Relaxed structures from a DFT study of interstitial C in SiC (P63mc); 4H polytype

They can include metastable forms, forms that only their symmetry keeps from distorting, and reference structures, such as a clean host or a free molecule. Many lattices were held, and may come from another functional. Learned potentials proposed many of the starting structures, and made any amorphous part.

A supercell with the defect (81 C and 80 Si atoms, net moment 2 μB), relaxed in HSE06:
161
Lattice="-6.1558 10.6622 0 7.6948 -2.6655 -10.0772 -12.3116 -5.3311 0" pbc="T T T"
Si -3.076 -5.345 -10.058
Si -4.619 -2.674 -10.072
Si -1.543 -2.668 -10.071
Si -3.075 0.002 -10.074
Si 0.004 0.005 -10.068
Si 6.149 -0.013 -10.065
Si -1.535 2.679 -10.064
Si 3.075 5.331 -10.075
C 4.515 -2.611 -8.322
C -6.164 -5.341 -8.173
C -3.083 -5.343 -8.169
C -7.698 -2.667 -8.188
C -4.625 -2.669 -8.183
C -1.553 -2.666 -8.184
C 1.508 -2.654 -8.203
C -9.234 0.001 -8.179
C -6.155 0 -8.188
C -3.082 0.007 -8.185
C -0.009 0.007 -8.183
C 3.053 0.016 -8.202
C -10.78 2.66 -8.205
C -7.694 2.664 -8.188
C -4.614 2.67 -8.191
C -1.539 2.687 -8.175
C 1.529 2.678 -8.192
C -6.158 5.332 -8.187
C -3.078 5.34 -8.186
C -0.004 5.342 -8.212
Si -0.104 7.166 -7.778
Si -6.163 -3.562 -7.554
Si -3.089 -3.562 -7.554
Si -0.018 -3.551 -7.562
Si -7.693 -0.892 -7.557
Si -4.619 -0.89 -7.558
Si -1.547 -0.887 -7.558
Si 1.524 -0.881 -7.561
Si 4.583 -0.876 -7.58
Si -6.149 1.778 -7.559
Si -3.075 1.786 -7.558
Si -0.004 1.786 -7.556
Si 3.065 1.784 -7.562
Si -7.693 4.437 -7.552
Si -4.615 4.448 -7.56
Si 1.533 4.451 -7.551
Si -3.112 7.127 -7.587
Si -4.629 -6.244 -7.544
Si -9.234 1.775 -7.549
Si -1.53 4.469 -7.546
C -12.786 2.038 -6.048
C -7.757 -6.148 -5.678
C -9.23 -3.559 -5.666
C -6.154 -3.574 -5.661
C -3.093 -3.563 -5.66
C -10.707 -0.98 -5.657
C -7.673 -0.906 -5.664
C -4.612 -0.896 -5.665
C -1.55 -0.891 -5.664
C 1.515 -0.88 -5.664
C -9.102 1.764 -5.654
C -6.105 1.773 -5.665
C -3.061 1.782 -5.663
C 0 1.776 -5.659
C -7.681 4.439 -5.657
C -4.604 4.45 -5.667
C -6.199 7.109 -5.667
C -3.196 7.122 -5.681
C -10.766 4.402 -5.64
C -1.508 4.465 -5.642
C -11.786 1.48 -5.317
Si -1.757 8.112 -5.058
Si -6.166 -5.353 -5.04
Si -7.689 -2.679 -5.041
Si -4.625 -2.673 -5.042
Si -1.563 -2.666 -5.042
Si -9.2 -0.02 -5.037
Si -6.144 -0.005 -5.046
Si -3.08 0.002 -5.044
Si -0.016 0.002 -5.041
Si 3.045 0.03 -5.039
Si 1.563 2.618 -5.031
Si -7.615 2.667 -5.032
Si -4.589 2.676 -5.045
Si -1.531 2.667 -5.034
Si -9.225 5.328 -5.033
Si -6.149 5.338 -5.041
Si -3.072 5.353 -5.04
Si -4.688 8.008 -5.041
Si -12.212 -0.2 -4.913
Si -10.536 2.681 -4.915
C -4.623 -2.671 -3.154
C -6.161 -0.004 -3.161
C -3.086 0 -3.157
C -0.004 -0.002 -3.151
C -13.844 2.656 -3.181
C -4.607 2.677 -3.16
C -12.312 5.323 -3.152
C -6.15 5.337 -3.151
C -3.075 5.334 -3.151
C -7.7 7.999 -3.154
C -4.626 7.999 -3.15
C -9.237 -5.337 -3.147
C -10.769 -2.685 -3.136
C -7.695 -2.673 -3.149
C -12.298 -0.062 -3.057
C -9.229 -0.007 -3.145
C -10.71 2.682 -3.059
C -7.672 2.671 -3.139
C -1.535 2.661 -3.144
C -9.226 5.332 -3.143
Si -10.771 -4.454 -2.512
Si -7.695 -4.449 -2.52
Si -12.306 -1.822 -2.465
Si -9.232 -1.787 -2.513
Si -6.157 -1.779 -2.523
Si -3.086 -1.779 -2.532
Si -13.843 0.876 -2.525
Si -10.756 0.878 -2.489
Si -7.691 0.89 -2.52
Si -4.631 0.9 -2.548
Si -1.543 0.886 -2.527
Si -15.391 3.55 -2.518
Si -12.298 3.55 -2.528
Si -9.192 3.573 -2.467
Si -6.141 3.562 -2.518
Si -3.071 3.555 -2.519
Si -10.771 6.217 -2.521
Si -7.69 6.225 -2.524
Si -4.615 6.224 -2.519
Si -6.161 8.887 -2.522
C -4.655 0.912 -0.673
C -10.769 -4.448 -0.621
C -12.311 -1.801 -0.584
C -9.237 -1.781 -0.615
C -6.159 -1.774 -0.626
C -13.848 0.888 -0.625
C -10.771 0.885 -0.602
C -7.707 0.895 -0.625
C -1.546 0.886 -0.637
C -15.387 3.549 -0.623
C -12.312 3.551 -0.628
C -9.218 3.569 -0.588
C -6.157 3.566 -0.625
C -3.075 3.554 -0.621
C -13.849 6.218 -0.624
C -10.772 6.221 -0.623
C -7.695 6.223 -0.631
C -4.615 6.222 -0.622
C -9.242 8.889 -0.643
C -6.156 8.885 -0.629
Si -3.129 0.024 -0.081
Si -7.696 -2.668 0
Si -6.172 0.008 -0.015
Si 0.002 0 -0.017
Si -13.848 2.662 0
Si -4.628 2.673 -0.013
Si -15.387 5.327 0
Si -12.311 5.329 -0.004
Si -6.159 5.337 -0.002
Si -3.078 5.331 -0.001
Si -10.775 8 -0.005
Si -7.699 7.995 -0.023

A supercell with the defect (81 C and 80 Si atoms), relaxed in HSE06:
161
Lattice="-6.1558 10.6622 0 7.6948 -2.6655 -10.0772 -12.3116 -5.3311 0" pbc="T T T"
Si -3.075 -5.345 -10.057
Si -4.619 -2.674 -10.071
Si -1.543 -2.668 -10.07
Si -3.075 0.003 -10.074
Si 0.004 0.005 -10.068
Si 6.149 -0.013 -10.065
Si -1.535 2.679 -10.064
Si 3.075 5.331 -10.075
C 4.514 -2.61 -8.324
C -6.164 -5.342 -8.173
C -3.082 -5.343 -8.169
C -7.698 -2.667 -8.187
C -4.625 -2.669 -8.183
C -1.553 -2.666 -8.184
C 1.508 -2.654 -8.203
C -9.234 0.001 -8.179
C -6.155 0 -8.188
C -3.082 0.007 -8.185
C -0.009 0.007 -8.183
C 3.053 0.016 -8.202
C -10.779 2.661 -8.207
C -7.694 2.664 -8.188
C -4.614 2.67 -8.191
C -1.538 2.687 -8.175
C 1.529 2.678 -8.191
C -6.158 5.332 -8.187
C -3.078 5.34 -8.187
C -0.003 5.342 -8.212
Si -0.105 7.167 -7.782
Si -6.163 -3.562 -7.554
Si -3.089 -3.562 -7.554
Si -0.018 -3.551 -7.562
Si -7.693 -0.892 -7.557
Si -4.619 -0.89 -7.558
Si -1.547 -0.887 -7.558
Si 1.524 -0.881 -7.561
Si 4.583 -0.877 -7.581
Si -6.149 1.778 -7.559
Si -3.074 1.786 -7.558
Si -0.004 1.786 -7.556
Si 3.065 1.784 -7.562
Si -7.693 4.437 -7.552
Si -4.615 4.448 -7.56
Si 1.534 4.452 -7.551
Si -3.112 7.126 -7.587
Si -4.628 -6.244 -7.544
Si -9.234 1.775 -7.549
Si -1.529 4.47 -7.546
C -12.786 2.037 -6.053
C -7.757 -6.148 -5.678
C -9.23 -3.56 -5.666
C -6.155 -3.574 -5.661
C -3.094 -3.564 -5.66
C -10.707 -0.98 -5.657
C -7.673 -0.906 -5.664
C -4.613 -0.896 -5.665
C -1.55 -0.891 -5.664
C 1.515 -0.88 -5.664
C -9.102 1.763 -5.654
C -6.104 1.773 -5.665
C -3.061 1.782 -5.663
C 0 1.776 -5.659
C -7.681 4.439 -5.657
C -4.605 4.45 -5.667
C -6.199 7.109 -5.667
C -3.196 7.122 -5.681
C -10.766 4.402 -5.64
C -1.508 4.465 -5.641
C -11.79 1.483 -5.31
Si -1.757 8.112 -5.058
Si -6.166 -5.354 -5.04
Si -7.689 -2.68 -5.041
Si -4.625 -2.673 -5.042
Si -1.564 -2.666 -5.042
Si -9.201 -0.021 -5.037
Si -6.144 -0.005 -5.046
Si -3.08 0.002 -5.045
Si -0.016 0.002 -5.041
Si 3.045 0.029 -5.039
Si 1.563 2.619 -5.031
Si -7.614 2.666 -5.032
Si -4.589 2.676 -5.045
Si -1.531 2.668 -5.034
Si -9.226 5.327 -5.033
Si -6.149 5.338 -5.041
Si -3.072 5.353 -5.04
Si -4.688 8.008 -5.041
Si -12.212 -0.2 -4.912
Si -10.535 2.681 -4.913
C -4.623 -2.671 -3.155
C -6.162 -0.004 -3.161
C -3.086 0.001 -3.157
C -0.004 -0.002 -3.151
C -13.844 2.656 -3.181
C -4.607 2.677 -3.16
C -12.312 5.323 -3.152
C -6.15 5.337 -3.151
C -3.075 5.335 -3.151
C -7.7 7.999 -3.154
C -4.626 7.999 -3.15
C -9.237 -5.337 -3.148
C -10.769 -2.685 -3.136
C -7.695 -2.673 -3.149
C -12.298 -0.063 -3.056
C -9.229 -0.007 -3.145
C -10.709 2.682 -3.058
C -7.672 2.671 -3.139
C -1.535 2.661 -3.144
C -9.226 5.332 -3.143
Si -10.771 -4.453 -2.513
Si -7.695 -4.449 -2.52
Si -12.307 -1.822 -2.464
Si -9.232 -1.786 -2.513
Si -6.157 -1.779 -2.523
Si -3.086 -1.779 -2.533
Si -13.843 0.875 -2.524
Si -10.756 0.878 -2.488
Si -7.691 0.891 -2.519
Si -4.631 0.9 -2.548
Si -1.543 0.886 -2.527
Si -15.391 3.55 -2.518
Si -12.298 3.55 -2.528
Si -9.191 3.573 -2.467
Si -6.141 3.562 -2.518
Si -3.071 3.555 -2.519
Si -10.771 6.217 -2.52
Si -7.69 6.226 -2.524
Si -4.615 6.224 -2.519
Si -6.161 8.887 -2.522
C -4.655 0.912 -0.674
C -10.768 -4.448 -0.622
C -12.311 -1.801 -0.584
C -9.237 -1.781 -0.615
C -6.16 -1.774 -0.626
C -13.848 0.888 -0.625
C -10.771 0.885 -0.602
C -7.707 0.895 -0.625
C -1.546 0.886 -0.637
C -15.387 3.55 -0.623
C -12.312 3.551 -0.628
C -9.218 3.569 -0.588
C -6.157 3.566 -0.625
C -3.075 3.554 -0.621
C -13.849 6.218 -0.624
C -10.772 6.221 -0.623
C -7.695 6.223 -0.631
C -4.615 6.222 -0.622
C -9.242 8.889 -0.643
C -6.156 8.885 -0.629
Si -3.13 0.025 -0.082
Si -7.696 -2.667 0
Si -6.172 0.008 -0.015
Si 0.002 0 -0.017
Si -13.848 2.662 0
Si -4.628 2.673 -0.013
Si -15.386 5.327 0.001
Si -12.311 5.329 -0.004
Si -6.159 5.338 -0.001
Si -3.078 5.331 -0.001
Si -10.775 8 -0.005
Si -7.7 7.995 -0.023
